Relaxed crystal structures

Sr3Pd3CdAs4 (Pmmm), relaxed in r2SCAN:
{"group": "Pmmm", "cell": {"a": 4.244, "b": 4.362, "c": 13.297}, "sites": [["Sr", "1a", 0, 0, 0], ["Sr", "2r", 0, 0.5, 0.2826], ["Pd", "1c", 0, 0, 0.5], ["Pd", "2s", 0.5, 0, 0.1861], ["Cd", "1h", 0.5, 0.5, 0.5], ["As", "2s", 0.5, 0, 0.3728], ["As", "2t", 0.5, 0.5, 0.0961]]}

Sr6PdCd2 (P-62m), relaxed in r2SCAN:
{"group": "P-62m", "cell": {"a": 9.331, "c": 4.552}, "sites": [["Sr", "3f", 0.2402, 0, 0], ["Sr", "3g", 0.5901, 0, 0.5], ["Pd", "1b", 0, 0, 0.5], ["Cd", "2c", "1/3", "2/3", 0]]}

Sr6PdCd2 (P-62m), relaxed in PBEsol:
{"group": "P-62m", "cell": {"a": 9.186, "c": 4.451}, "sites": [["Sr", "3f", 0.2405, 0, 0], ["Sr", "3g", 0.5922, 0, 0.5], ["Pd", "1b", 0, 0, 0.5], ["Cd", "2c", "1/3", "2/3", 0]]}

SrCa3Pd (Pm-3m), relaxed in r2SCAN:
{"group": "Pm-3m", "cell": {"a": 5.752}, "sites": [["Sr", "1a", 0, 0, 0], ["Pd", "1b", 0.5, 0.5, 0.5], ["Ca", "3c", 0, 0.5, 0.5]]}

BaSr3Pd (Pm-3m), relaxed in r2SCAN:
{"group": "Pm-3m", "cell": {"a": 6.154}, "sites": [["Ba", "1a", 0, 0, 0], ["Pd", "1b", 0.5, 0.5, 0.5], ["Sr", "3c", 0, 0.5, 0.5]]}

Sr3CaPd (Pm-3m), relaxed in r2SCAN:
{"group": "Pm-3m", "cell": {"a": 6.036}, "sites": [["Ca", "1a", 0, 0, 0], ["Pd", "1b", 0.5, 0.5, 0.5], ["Sr", "3c", 0, 0.5, 0.5]]}

SrCa3Pd (P4/mmm), relaxed in PBEsol:
{"group": "P4/mmm", "cell": {"a": 5.653, "c": 5.854}, "sites": [["Ca", "1a", 0, 0, 0], ["Pd", "1d", 0.5, 0.5, 0.5], ["Sr", "1c", 0.5, 0.5, 0], ["Ca", "2e", 0, 0.5, 0.5]]}

SrCa6MgPd2 (Fm-3m), relaxed in PBEsol:
{"group": "Fm-3m", "cell": {"a": 11.195}, "sites": [["Sr", "4a", 0, 0, 0], ["Mg", "4b", 0.5, 0.5, 0.5], ["Pd", "8c", 0.25, 0.25, 0.25], ["Ca", "24d", 0, 0.25, 0.25]]}

SrCa7Pd2 (Fm-3m), relaxed in r2SCAN:
{"group": "Fm-3m", "cell": {"a": 11.433}, "sites": [["Sr", "4a", 0, 0, 0], ["Ca", "4b", 0.5, 0.5, 0.5], ["Pd", "8c", 0.25, 0.25, 0.25], ["Ca", "24d", 0, 0.25, 0.25]]}

SrCa7Pd2 (P4mm), relaxed in r2SCAN:
{"group": "P4mm", "cell": {"a": 5.719, "c": 11.472}, "sites": [["Pd", "1a", 0, 0, 0], ["Ca", "2c", 0.5, 0, -0.0016], ["Sr", "1a", 0, 0, 0.2592], ["Ca", "1a", 0, 0, 0.7556], ["Pd", "1b", 0.5, 0.5, 0.5009], ["Ca", "2c", 0.5, 0, 0.512], ["Ca", "1b", 0.5, 0.5, 0.254], ["Ca", "1b", 0.5, 0.5, 0.7499]]}

SrCa7Pd2 (C2/m), relaxed in r2SCAN:
{"group": "C2/m", "cell": {"a": 13.202, "b": 4.036, "c": 13.238, "beta": 92.33}, "sites": [["Sr", "2a", 0, 0, 0], ["Ca", "2c", 0, 0, 0.5], ["Ca", "4i", 0.2837, 0, 0.1262], ["Ca", "4i", 0.5529, 0, 0.2611], ["Ca", "4i", 0.2873, 0, 0.3854], ["Pd", "4i", 0.8918, 0, 0.2616]]}
